Relaxed surfaces of Co3Ge2S2 (R-3m)

Miller indices refer to the conventional cell with roughly a = 5.1 Å, c = 12.3 Å. A slab's termination, or an adsorbate's site, needn't be the most stable one. Unless it was free, the lattice is the bulk crystal's, which may come from another functional.

A (0001) slab (18 Co, 12 Ge and 12 S atoms, net moment 2 μB), relaxed in r2SCAN with the first 16 atoms held:
42
Lattice="5.1816 0 0 0 8.9747 0 0 0 26.3" pbc="T T F"
Ge 0 2.992 11.103
Ge 2.591 7.479 11.103
S 2.591 1.496 11.647
S 0 5.983 11.647
Ge 0 0 13.15
Co 2.591 0 13.15
Co 1.295 2.244 13.15
Co 3.886 2.244 13.15
Co 0 4.487 13.15
Ge 2.591 4.487 13.15
Co 1.295 6.731 13.15
Co 3.886 6.731 13.15
S 0 2.992 14.653
S 2.591 7.479 14.653
Ge 2.591 1.496 15.197
Ge 0 5.983 15.197
Ge 0 0.029 7.092
S 0 3.055 7.479
S 2.591 7.402 7.455
Co 0 1.499 9.035
Co 1.315 8.252 9.034
Co 3.866 8.252 9.034
Ge 2.591 1.535 9.143
Co 1.238 3.674 9.165
Co 3.944 3.674 9.165
Ge 0 5.927 9.161
Co 2.591 6.08 9.18
S 0 -0.001 10.519
S 2.591 4.486 10.547
S 0 0.001 15.781
S 2.591 4.489 15.753
Co 2.591 2.895 17.12
Ge 0 3.048 17.139
Co 1.238 5.301 17.135
Co 3.944 5.301 17.135
Ge 2.591 7.44 17.157
Co 1.315 0.723 17.266
Co 3.866 0.723 17.266
Co 0 7.476 17.265
S 2.591 1.573 18.845
S 0 5.919 18.821
Ge 0 8.946 19.208

A (0001) slab (9 Co, 6 Ge and 6 S atoms, net moment 2.4 μB), relaxed in r2SCAN with the first 9 atoms held:
21
Lattice="5.1816 0 0 -2.5908 4.4874 0 0 0 25.7563" pbc="T T F"
S 0 0 10.56
Ge 0 2.992 11.103
S 2.591 1.496 11.647
Ge 0 0 13.15
Co 2.591 0 13.15
Co -1.295 2.244 13.15
Co 1.295 2.244 13.15
S 0 2.992 14.653
Ge 2.591 1.496 15.197
Ge 0 0 7.151
S 0 2.992 7.45
Co 0 1.517 9.083
Co -1.277 3.729 9.083
Co 1.277 3.729 9.083
Ge 2.591 1.496 9.196
S 0 0 15.728
Co 1.346 0.777 17.142
Co 3.835 0.777 17.142
Co 2.591 2.933 17.142
Ge 0 2.992 17.174
S 2.591 1.496 18.766
